Relaxed structures from a DFT study of an O vacancy near the interface of monoclinic HfO2(001) on amorphous SiO2

They can include metastable forms and reference structures, such as a clean host or a free molecule. Learned potentials proposed many of the starting structures, and made any amorphous part.

A reaction's end (HHf50O177Si39, charge +1), relaxed in r2SCAN:
267
Lattice="11.4649 0 0 0.1224 11.5557 0 0 0 26.6217" pbc="T T T"
O 10.491 1.849 0.107
O 0.542 4.09 0.05
O 2.877 8.655 0.082
O 7.942 8.865 0.131
O 3.446 11.328 0.1
O 1.178 6.74 0.209
O 6.127 4.175 0.303
O 2.776 2.302 0.521
O 0.587 9.316 0.508
O 7.45 0.269 0.63
O 9.653 5.295 0.559
Hf 5.675 11.418 0.684
O 5.467 7.026 0.755
Hf 3.555 6.794 0.931
Hf 9.996 9.027 0.982
Hf 0.778 2.242 1.222
Hf 7.742 4.508 1.231
Hf 9.122 0.799 1.405
Hf 4.71 3.204 1.387
Hf 2.398 10.105 1.547
Hf 0.134 5.592 1.583
Hf 6.824 8.008 1.684
O 1.183 0.321 1.788
O 8.297 2.702 1.81
O 3.596 4.916 1.754
O 5.847 9.744 1.899
O 10.636 7.368 2.018
O 5.465 1.461 2.372
O 10.129 10.702 2.42
O 0.909 3.783 2.546
O 7.745 6.177 2.466
O 3.282 8.366 2.567
O 8.614 8.681 2.741
O 10.811 1.757 2.753
O 6.289 4.039 2.823
O 1.661 6.286 2.84
O 3.844 10.978 2.789
O 3.537 2.867 3.243
O 10.331 5.128 3.248
O 8.138 0.569 3.295
O 1.238 9.745 3.283
O 5.884 7.595 3.503
Hf 0.208 0.01 3.663
Hf 7.136 2.306 3.678
Hf 2.613 4.633 3.697
Hf 9.495 6.978 3.716
Hf 4.826 9.361 3.746
Hf 3.967 1.065 4.028
Hf 1.761 7.943 4.13
Hf 8.67 10.315 4.106
Hf 10.857 3.364 4.154
Hf 6.315 5.702 4.167
O 1.93 0.799 4.422
O 8.849 3.047 4.513
O 4.316 5.411 4.478
O 6.653 10.041 4.465
O 11.219 7.567 4.591
O 5.86 1.325 5.04
O 1.302 3.644 5.107
O 8.214 5.938 5.124
O 10.552 10.553 5.085
O 3.636 8.258 5.166
O 11.142 1.474 5.368
O 6.592 3.794 5.386
O 2.055 6.087 5.426
O 8.943 8.398 5.396
O 4.364 10.73 5.36
O 3.589 2.043 5.921
O 1.356 8.974 5.946
O 8.282 11.309 5.947
O 10.489 4.397 5.968
O 5.951 6.608 6.061
Hf 1.587 1.737 6.295
Hf 8.475 4.061 6.338
Hf 6.28 10.968 6.29
Hf 3.923 6.373 6.369
Hf 10.844 8.631 6.361
Hf 9.907 0.414 6.736
Hf 5.314 2.761 6.704
Hf 3.096 9.663 6.747
Hf 0.766 5.071 6.778
Hf 7.692 7.363 6.788
O 8.975 2.238 7.145
O 4.35 4.542 7.13
O 6.71 9.14 7.122
O 2.102 11.438 7.058
O 11.311 6.869 7.262
O 6.212 1.057 7.66
O 1.639 3.365 7.713
O 10.887 10.271 7.723
O 8.567 5.669 7.773
O 3.995 7.967 7.781
O 4.776 10.528 7.941
O 0.094 1.284 8.004
O 7.015 3.636 7.99
O 2.434 5.933 8.048
O 9.338 8.213 8.067
O 4.288 2.449 8.546
O 2.001 9.306 8.546
O 8.823 0.075 8.556
O 11.132 4.712 8.622
O 6.658 7.053 8.697
Hf 7.912 1.877 8.903
Hf 1.075 11.101 8.914
Hf 3.319 4.223 8.96
Hf 5.66 8.82 8.953
Hf 10.205 6.516 9.063
Hf 4.73 0.605 9.251
Hf 0.143 2.914 9.368
Hf 7.091 5.215 9.412
Hf 9.38 9.835 9.418
Hf 2.503 7.546 9.451
O 2.703 0.301 9.622
O 5.088 4.924 9.843
O 7.385 9.543 9.775
O 9.631 2.432 9.888
O 0.513 7.079 9.972
O 6.592 0.842 10.257
O 2.011 3.191 10.291
O 8.942 5.392 10.397
O 4.404 7.758 10.401
O 11.273 10.124 10.363
O 7.324 3.311 10.528
O 5.104 10.245 10.54
O 0.448 1.02 10.649
O 2.82 5.611 10.634
O 9.685 7.908 10.751
O 4.331 1.619 11.043
O 2.073 8.82 11.141
O 11.234 3.895 11.25
O 8.952 10.989 11.186
Hf 2.383 1.258 11.448
O 6.705 6.153 11.536
Hf 9.192 3.652 11.577
Hf 4.702 5.936 11.617
Hf 7.029 10.473 11.635
Hf 0.133 8.184 11.697
Hf 6.124 2.219 11.787
Hf 10.593 0.066 11.892
Hf 3.799 9.502 11.928
Hf 1.533 4.594 12.022
O 2.841 11.151 12.329
O 4.988 3.883 12.434
Hf 8.395 7.025 12.395
O 7.572 8.807 12.446
O 1.468 6.84 12.593
O 9.586 1.714 12.774
O 2.519 2.885 12.831
O 10.662 9.72 12.828
O 7.183 0.684 12.886
O 3.979 7.722 13.009
O 7.562 3.109 13.064
O 9.341 4.95 13.083
O 5.356 10.558 13.107
O 10.506 7.061 13.199
O 3.302 5.361 13.267
O 0.335 0.424 13.46
Si 3.975 3.172 13.525
H 10.004 9.443 13.487
O 4.803 1.675 13.564
Si 8.201 1.742 13.649
Si 2.728 6.846 13.613
O 0.468 4.752 13.661
Si 10.581 5.553 13.958
Si 4.961 0.139 14.239
O 1.525 9.64 14.305
O 8.11 6.917 14.378
Si 0.588 10.999 14.722
O 3.732 11.361 15.007
O 3.853 3.519 15.053
O 2.342 7.271 15.125
O 8.183 1.633 15.265
O 6.07 0.234 15.4
O 9.244 9.047 15.376
O 10.369 5.309 15.547
Si 1.737 8.688 15.635
Si 8.371 7.687 15.758
O 1.289 0.146 15.965
Si 10.554 9.762 16.04
Si 6.859 1.368 16.236
O 0.261 8.621 16.294
Si 2.882 11.119 16.349
O 5.991 2.737 16.387
O 6.951 8.002 16.428
Si 4.6 3.58 16.474
O 2.749 9.511 16.606
O 4.806 5.152 16.747
O 9.177 6.952 16.986
Si 10.318 5.806 17.092
O 10.129 10.401 17.448
O 3.543 2.971 17.517
O 0.301 6.385 17.501
O 3.403 0.325 17.604
O 4.703 7.681 17.609
O 7.187 0.798 17.704
Si 6.179 8.346 17.791
Si 4.306 6.139 17.933
O 6.301 9.941 17.901
O 2.739 6.003 18.213
O 10.015 4.71 18.286
Si 3.086 1.71 18.401
O 1.511 1.753 18.715
Si 7.025 11.114 18.743
Si 1.274 6.323 18.784
Si 10.053 10.619 19.046
O 5.13 5.643 19.226
O 6.748 7.724 19.191
O 10.759 0.391 19.41
O 8.466 10.729 19.392
O 1.305 7.717 19.585
O 3.986 1.762 19.722
Si 10.742 4.394 19.743
O 0.708 5.161 19.754
O 10.754 9.395 19.845
Si 0.39 1.482 19.858
O 5.949 11.416 19.9
O 11.011 2.836 20.024
Si 6.238 6.458 20.065
O 7.484 5.502 20.371
O 1.82 10.124 20.441
Si 0.718 8.921 20.462
Si 4.819 0.81 20.721
O 9.867 4.883 21.017
O 1.178 0.995 21.208
O 5.503 6.842 21.471
O 5.84 1.726 21.558
Si 8.388 5.027 21.621
Si 2.193 11.231 21.585
O 3.795 11.554 21.568
O 5.256 4.217 21.973
O 0.517 8.489 22.019
O 7.78 3.603 22.178
Si 6.27 3.023 22.394
Si 5.053 5.72 22.552
O 8.334 6.186 22.778
O 1.707 10.593 23.017
O 3.553 5.84 23.082
Si 0.729 9.32 23.394
O 6.072 2.518 23.931
O 5.996 5.84 23.864
Si 7.389 6.599 24.045
O 10.766 9.803 23.959
O 10.133 0.701 24.333
O 1.689 4.736 24.348
O 7.118 8.166 24.292
O 11.257 2.985 24.413
Si 3.212 5.197 24.539
O 8.275 10.424 24.512
O 3.534 1.434 24.591
O 1.321 8.388 24.581
O 10.675 5.488 24.77
Si 9.807 10.768 24.809
Si 4.803 2.449 24.907
O 4.109 3.897 24.931
Si 0.329 4.369 25.062
Si 11.095 1.615 25.206
Si 7.273 9.426 25.312
O 8.11 6.018 25.389
O 1.126 1.068 25.682
O 3.459 6.244 25.691
O 5.936 10.207 25.729
Si 9.672 6.207 25.805
Si 2.761 1.098 25.98
O 10.127 7.719 26.023
Si 1.378 8.22 26.182
O 5.207 1.841 26.38
O 9.975 10.775 26.432

A reaction's end (HHf50O177Si39, charge +1), relaxed in r2SCAN:
267
Lattice="11.4649 0 0 0.1224 11.5557 0 0 0 26.6217" pbc="T T T"
O 0.522 4.083 0.05
O 10.486 1.841 0.105
O 2.869 8.648 0.076
O 7.934 8.842 0.11
O 3.438 11.324 0.083
O 1.168 6.731 0.212
O 6.141 4.17 0.297
O 2.771 2.298 0.511
O 9.639 5.308 0.527
O 0.58 9.311 0.501
O 7.447 0.259 0.624
Hf 5.675 11.409 0.67
O 5.456 7.02 0.751
Hf 3.545 6.791 0.939
Hf 9.99 9.023 0.974
Hf 0.775 2.24 1.216
Hf 7.751 4.502 1.231
Hf 9.12 0.793 1.399
Hf 4.716 3.203 1.381
Hf 2.395 10.104 1.536
Hf 0.123 5.587 1.577
O 3.596 4.91 1.747
Hf 6.818 8.001 1.672
O 1.176 0.316 1.772
O 8.3 2.697 1.806
O 5.844 9.74 1.886
O 10.627 7.364 2.007
O 5.466 1.458 2.367
O 10.126 10.697 2.411
O 0.905 3.781 2.54
O 7.741 6.177 2.458
O 3.279 8.365 2.559
O 10.809 1.755 2.746
O 8.607 8.681 2.731
O 6.288 4.037 2.816
O 1.659 6.284 2.827
O 3.842 10.978 2.776
O 3.54 2.869 3.235
O 10.316 5.123 3.231
O 8.136 0.567 3.288
O 1.238 9.746 3.275
O 5.882 7.597 3.494
Hf 0.208 0.011 3.654
Hf 7.136 2.304 3.671
Hf 2.614 4.634 3.688
Hf 9.491 6.98 3.709
Hf 4.826 9.364 3.736
Hf 3.967 1.065 4.018
Hf 10.855 3.363 4.145
Hf 1.758 7.943 4.121
Hf 8.669 10.314 4.098
Hf 6.314 5.705 4.158
O 1.928 0.809 4.404
O 8.848 3.046 4.507
O 4.314 5.42 4.464
O 6.651 10.044 4.458
O 11.216 7.569 4.579
O 5.86 1.33 5.033
O 1.301 3.649 5.095
O 8.212 5.944 5.113
O 10.549 10.559 5.069
O 3.636 8.264 5.154
O 4.363 10.735 5.349
O 11.141 1.48 5.359
O 6.593 3.801 5.374
O 2.054 6.093 5.413
O 8.944 8.405 5.391
O 3.59 2.043 5.913
O 1.356 8.973 5.936
O 8.281 11.316 5.939
O 10.489 4.409 5.95
O 5.952 6.617 6.052
Hf 1.588 1.745 6.282
Hf 8.475 4.069 6.328
Hf 6.279 10.976 6.28
Hf 3.922 6.386 6.356
Hf 10.845 8.64 6.354
Hf 9.904 0.422 6.726
Hf 5.314 2.771 6.692
Hf 3.095 9.671 6.735
Hf 0.764 5.08 6.764
Hf 7.689 7.375 6.782
O 2.093 11.44 7.03
O 8.978 2.249 7.14
O 4.344 4.55 7.106
O 6.717 9.156 7.12
O 11.313 6.881 7.255
O 6.213 1.066 7.651
O 1.638 3.375 7.695
O 10.884 10.285 7.691
O 8.567 5.683 7.757
O 3.995 7.978 7.767
O 4.775 10.538 7.933
O 0.091 1.295 7.992
O 7.018 3.648 7.975
O 2.433 5.944 8.036
O 9.34 8.221 8.078
O 4.301 2.471 8.536
O 2.004 9.321 8.539
O 8.823 0.087 8.56
O 11.125 4.722 8.598
O 6.666 7.077 8.687
Hf 7.911 1.894 8.899
Hf 3.327 4.243 8.943
Hf 1.073 11.115 8.895
Hf 5.66 8.839 8.951
Hf 10.212 6.527 9.062
Hf 4.737 0.619 9.234
Hf 0.138 2.927 9.348
Hf 7.11 5.234 9.391
Hf 2.501 7.557 9.44
Hf 9.371 9.849 9.418
O 2.701 0.344 9.583
O 5.098 4.967 9.803
O 7.371 9.566 9.792
O 9.629 2.436 9.886
O 0.515 7.067 9.975
O 6.598 0.86 10.254
O 2.007 3.223 10.262
O 11.255 10.172 10.299
O 8.959 5.398 10.369
O 4.405 7.789 10.379
O 7.322 3.337 10.515
O 5.083 10.272 10.548
O 2.835 5.634 10.628
O 0.459 1.071 10.652
O 9.69 7.934 10.793
O 4.337 1.638 11.016
O 2.063 8.799 11.135
O 11.225 3.923 11.222
O 8.959 10.942 11.235
Hf 2.401 1.3 11.414
O 6.734 6.181 11.514
Hf 9.184 3.672 11.57
Hf 4.734 5.97 11.582
Hf 0.132 8.165 11.721
Hf 7.009 10.493 11.653
Hf 6.113 2.249 11.779
Hf 10.602 0.098 11.862
Hf 3.771 9.523 11.926
Hf 1.512 4.615 11.983
O 2.745 11.157 12.268
O 5.009 3.947 12.383
Hf 8.383 7.074 12.442
O 7.477 8.813 12.477
O 1.489 6.817 12.626
O 9.564 1.74 12.747
O 2.517 2.936 12.791
O 10.918 9.779 12.832
O 7.157 0.7 12.877
O 3.997 7.689 12.966
O 7.55 3.13 13.058
O 9.349 4.955 13.088
O 5.242 10.637 13.129
O 10.511 7.064 13.229
O 3.33 5.311 13.282
O 4.793 1.794 13.519
Si 3.946 3.337 13.5
O 0.185 0.355 13.584
Si 8.184 1.756 13.632
O 0.471 4.731 13.643
Si 2.771 6.812 13.619
Si 10.598 5.547 13.958
Si 4.838 0.27 14.21
O 1.588 9.495 14.233
Si 0.198 10.424 14.197
O 8.051 6.874 14.399
O 3.414 0.112 14.936
O 3.838 3.535 15.065
O 8.123 1.626 15.245
O 2.481 7.237 15.151
O 5.928 0.294 15.397
O 10.441 5.329 15.557
Si 1.917 8.684 15.632
O 9.348 8.663 15.802
Si 8.263 7.444 15.882
Si 10.66 9.543 16.111
O 1.212 0.06 16.242
Si 6.797 1.384 16.214
Si 2.908 11.2 16.339
O 5.973 2.773 16.421
O 6.838 7.918 16.439
O 0.526 8.617 16.439
O 3 9.579 16.43
Si 4.572 3.603 16.489
O 4.756 5.175 16.775
H 0.774 0.499 16.979
Si 10.183 5.619 17.134
O 8.794 6.441 17.067
O 10.346 10.471 17.394
O 3.5 0.348 17.597
O 3.523 2.989 17.551
O 4.574 7.698 17.628
O 7.161 0.772 17.657
O 11.435 6.48 17.684
Si 6.074 8.318 17.789
Si 4.155 6.157 17.921
O 6.262 9.911 17.878
O 2.556 6.022 18.042
O 10.081 4.396 18.23
Si 3.129 1.702 18.425
O 1.533 1.661 18.724
Si 7.034 11.078 18.684
Si 1.148 6.318 18.776
Si 10.11 10.598 18.993
O 6.63 7.687 19.188
O 4.903 5.679 19.272
O 8.507 10.671 19.253
O 10.788 0.364 19.45
O 1.318 7.658 19.642
Si 10.751 4.281 19.739
O 0.691 5.095 19.732
O 4.011 1.737 19.755
O 10.778 9.36 19.799
Si 0.443 1.421 19.924
O 6.016 11.402 19.888
Si 6.111 6.42 20.052
O 11.092 2.773 20.166
O 7.352 5.43 20.304
O 1.841 10.072 20.444
Si 0.719 8.887 20.471
Si 4.865 0.762 20.721
O 9.786 4.855 20.904
O 1.257 0.932 21.245
Si 8.316 5.009 21.536
O 5.463 6.815 21.493
O 3.858 11.465 21.549
O 5.856 1.683 21.582
Si 2.257 11.153 21.598
O 5.225 4.178 21.988
O 0.481 8.483 22.026
O 7.758 3.589 22.146
Si 6.261 2.999 22.399
Si 5.03 5.685 22.569
O 8.282 6.188 22.674
O 1.771 10.524 23.029
O 3.535 5.814 23.102
Si 0.739 9.295 23.404
O 6.081 2.506 23.94
O 5.996 5.814 23.861
Si 7.386 6.596 23.983
O 10.794 9.821 23.969
O 10.114 0.702 24.33
O 7.105 8.159 24.252
O 11.216 2.989 24.411
O 1.7 4.671 24.36
O 8.282 10.399 24.495
O 3.538 1.433 24.586
Si 3.208 5.173 24.561
O 1.311 8.344 24.579
O 10.708 5.511 24.754
Si 9.806 10.765 24.807
Si 4.81 2.439 24.913
O 4.128 3.892 24.957
Si 0.321 4.359 25.06
Si 11.08 1.615 25.201
O 8.14 6.021 25.305
Si 7.268 9.406 25.288
O 1.119 1.074 25.658
O 3.439 6.233 25.701
O 5.939 10.199 25.712
Si 9.68 6.219 25.773
Si 2.753 1.096 25.968
O 10.133 7.73 26.005
Si 1.369 8.207 26.184
O 5.211 1.831 26.382
O 9.965 10.773 26.429

A reaction's end (HHf50O177Si39, charge +1), relaxed in r2SCAN:
267
Lattice="11.4649 0 0 0.1224 11.5557 0 0 0 26.6217" pbc="T T T"
O 0.517 4.084 0.024
O 2.87 8.649 0.044
O 10.478 1.837 0.068
O 7.937 8.874 0.116
O 3.437 11.322 0.072
O 1.173 6.73 0.191
O 6.1 4.175 0.272
O 2.759 2.297 0.488
O 0.582 9.307 0.472
O 7.446 0.276 0.595
O 9.65 5.294 0.554
O 5.471 7.032 0.728
Hf 5.67 11.426 0.655
Hf 3.558 6.799 0.9
Hf 9.991 9.034 0.952
Hf 0.762 2.25 1.188
Hf 7.718 4.524 1.195
Hf 9.111 0.813 1.371
Hf 4.691 3.208 1.356
Hf 2.391 10.106 1.51
Hf 0.126 5.597 1.562
O 1.171 0.324 1.748
O 3.584 4.926 1.728
Hf 6.822 8.015 1.666
O 8.284 2.719 1.774
O 5.844 9.755 1.873
O 10.628 7.377 1.991
O 5.459 1.472 2.345
O 7.74 6.188 2.443
O 10.116 10.715 2.377
O 0.903 3.79 2.518
O 3.278 8.376 2.534
O 10.801 1.771 2.72
O 8.609 8.692 2.73
O 6.279 4.057 2.794
O 1.652 6.298 2.82
O 3.834 10.989 2.758
O 3.531 2.882 3.214
O 10.335 5.151 3.24
O 1.232 9.758 3.249
O 8.131 0.587 3.265
O 5.876 7.61 3.479
Hf 0.208 0.024 3.623
Hf 7.131 2.327 3.648
Hf 2.61 4.651 3.671
Hf 9.498 6.997 3.699
Hf 4.824 9.38 3.716
Hf 3.963 1.079 3.996
Hf 10.852 3.38 4.125
Hf 6.316 5.72 4.143
Hf 1.758 7.959 4.1
Hf 8.666 10.336 4.077
O 1.922 0.823 4.386
O 6.649 10.057 4.444
O 8.843 3.07 4.481
O 4.313 5.432 4.453
O 11.215 7.606 4.56
O 5.856 1.349 5.013
O 10.543 10.589 5.037
O 1.299 3.67 5.08
O 8.213 5.964 5.1
O 3.634 8.283 5.134
O 11.14 1.508 5.334
O 4.363 10.759 5.327
O 6.587 3.819 5.359
O 2.05 6.113 5.4
O 8.95 8.424 5.407
O 3.583 2.07 5.888
O 10.487 4.405 5.947
O 1.354 8.998 5.915
O 8.276 11.341 5.919
O 5.957 6.633 6.043
Hf 1.585 1.773 6.26
Hf 8.471 4.097 6.311
Hf 3.923 6.396 6.338
Hf 10.851 8.652 6.347
Hf 6.276 10.995 6.264
Hf 9.901 0.464 6.681
Hf 5.305 2.787 6.675
Hf 0.756 5.1 6.75
Hf 3.096 9.697 6.709
Hf 7.694 7.384 6.782
O 2.097 11.474 7.016
O 8.963 2.28 7.12
O 4.346 4.566 7.106
O 6.723 9.171 7.106
O 11.264 6.873 7.21
O 6.209 1.09 7.636
O 1.632 3.39 7.692
O 4 8 7.744
O 10.862 10.325 7.657
O 8.557 5.691 7.753
O 4.777 10.56 7.911
O 0.084 1.321 7.973
O 6.993 3.668 7.965
O 2.436 5.961 8.007
O 9.347 8.231 8.142
O 8.817 0.147 8.519
O 4.279 2.478 8.521
O 2.009 9.354 8.492
O 11.146 4.744 8.617
O 6.653 7.085 8.685
Hf 7.896 1.944 8.886
Hf 3.298 4.247 8.933
Hf 5.662 8.855 8.931
Hf 1.08 11.143 8.867
Hf 10.224 6.53 9.09
Hf 4.735 0.639 9.228
Hf 9.354 9.951 9.345
Hf 0.138 2.93 9.352
Hf 7.062 5.236 9.382
Hf 2.513 7.587 9.386
O 2.708 0.337 9.588
O 7.388 9.596 9.735
O 5.05 4.947 9.827
O 0.525 7.213 9.829
O 9.615 2.513 9.863
O 6.601 0.886 10.236
O 11.257 10.118 10.244
O 2.004 3.214 10.283
O 8.897 5.394 10.365
O 4.423 7.781 10.372
O 7.306 3.35 10.512
O 5.113 10.289 10.51
O 0.451 1.008 10.628
O 2.767 5.656 10.614
O 4.342 1.643 11.032
O 9.768 7.735 11.003
O 2.126 8.869 11.061
O 11.232 3.926 11.229
O 8.972 10.963 11.181
Hf 2.377 1.273 11.424
O 6.653 6.147 11.518
Hf 9.21 3.709 11.568
Hf 4.63 5.97 11.592
Hf 0.197 8.375 11.614
Hf 7.032 10.52 11.606
Hf 6.125 2.269 11.776
Hf 3.827 9.54 11.908
Hf 10.762 11.542 11.935
Hf 1.507 4.583 12.034
O 2.831 11.164 12.3
Hf 8.262 7.023 12.368
O 7.415 8.789 12.353
O 4.979 3.924 12.452
O 1.297 6.88 12.612
O 9.614 1.723 12.743
O 7.187 0.754 12.848
O 2.536 2.885 12.808
O 10.914 9.754 12.783
O 7.644 3.187 13.038
O 9.541 5.164 13.012
O 3.885 7.74 12.952
O 5.345 10.601 13.095
O 3.216 5.407 13.217
O 0.355 0.494 13.506
Si 3.974 3.176 13.525
O 4.818 1.706 13.565
Si 8.24 1.782 13.614
Si 2.626 6.884 13.573
O 0.523 4.557 13.741
Si 4.95 0.168 14.239
Si 10.642 5.256 14.245
O 8.039 6.941 14.325
O 1.596 9.66 14.324
O 10.76 6.885 14.364
Si 0.575 10.974 14.693
O 3.839 3.568 15.042
O 3.719 11.434 15.02
O 2.354 7.281 15.116
H 11.197 7.292 15.129
O 8.181 1.672 15.228
O 6.085 0.241 15.37
Si 1.798 8.713 15.645
O 9.221 8.94 15.592
O 10.263 4.618 15.701
Si 8.379 7.547 15.777
O 1.248 0.107 15.983
Si 10.564 9.723 16.04
Si 6.865 1.388 16.197
O 0.307 8.571 16.287
O 5.977 2.745 16.355
Si 2.86 11.146 16.354
Si 4.592 3.597 16.466
O 6.973 7.817 16.504
O 2.799 9.53 16.622
O 4.808 5.161 16.767
O 9.158 6.601 16.863
Si 10.244 5.433 17.12
O 0.232 6.113 17.404
O 3.544 2.982 17.516
O 10.263 10.43 17.452
O 3.364 0.347 17.62
O 4.689 7.688 17.64
O 7.2 0.804 17.655
Si 6.191 8.307 17.808
O 6.368 9.904 17.833
Si 4.282 6.146 17.946
O 2.701 6.007 18.177
Si 3.075 1.735 18.416
O 9.964 4.505 18.436
Si 1.2 6.244 18.703
Si 7.05 11.105 18.676
O 1.505 1.819 18.757
Si 10.084 10.652 19.035
O 6.725 7.73 19.241
O 5.093 5.653 19.253
O 8.489 10.747 19.334
O 10.764 0.433 19.424
O 1.139 7.678 19.432
O 3.987 1.758 19.732
O 0.695 5.13 19.763
O 5.96 11.407 19.819
Si 0.425 1.466 19.92
Si 10.754 4.327 19.875
O 10.734 9.439 19.887
Si 6.223 6.446 20.09
O 11.081 2.807 20.263
O 7.478 5.492 20.387
Si 0.693 8.866 20.413
O 1.859 10.012 20.397
Si 4.84 0.772 20.681
O 9.871 4.886 21.109
O 1.243 0.887 21.206
O 5.854 1.68 21.541
O 5.502 6.818 21.505
Si 2.251 11.114 21.543
O 3.848 11.455 21.509
Si 8.367 5.015 21.651
O 5.244 4.183 21.962
O 0.527 8.405 21.971
O 7.766 3.579 22.178
Si 6.26 2.987 22.376
Si 5.036 5.679 22.558
O 8.292 6.164 22.813
O 1.768 10.479 22.975
O 3.529 5.807 23.061
Si 0.741 9.246 23.343
O 6.051 2.494 23.914
O 5.958 5.791 23.888
O 10.789 9.783 23.897
Si 7.34 6.57 24.074
O 10.132 0.675 24.287
O 1.654 4.743 24.332
O 7.066 8.136 24.309
O 11.239 2.971 24.383
Si 3.183 5.181 24.523
O 1.301 8.321 24.55
O 8.288 10.373 24.462
O 3.521 1.411 24.563
O 10.629 5.467 24.75
Si 9.82 10.734 24.755
Si 4.78 2.433 24.882
O 4.071 3.874 24.912
Si 0.294 4.358 25.037
Si 11.082 1.595 25.168
Si 7.267 9.418 25.29
O 8.072 6.001 25.424
O 1.113 1.053 25.645
O 3.452 6.229 25.669
O 5.941 10.222 25.7
Si 9.65 6.2 25.797
Si 2.743 1.086 25.951
O 10.107 7.712 25.997
Si 1.371 8.204 26.153
O 5.188 1.835 26.358
O 9.978 10.755 26.379
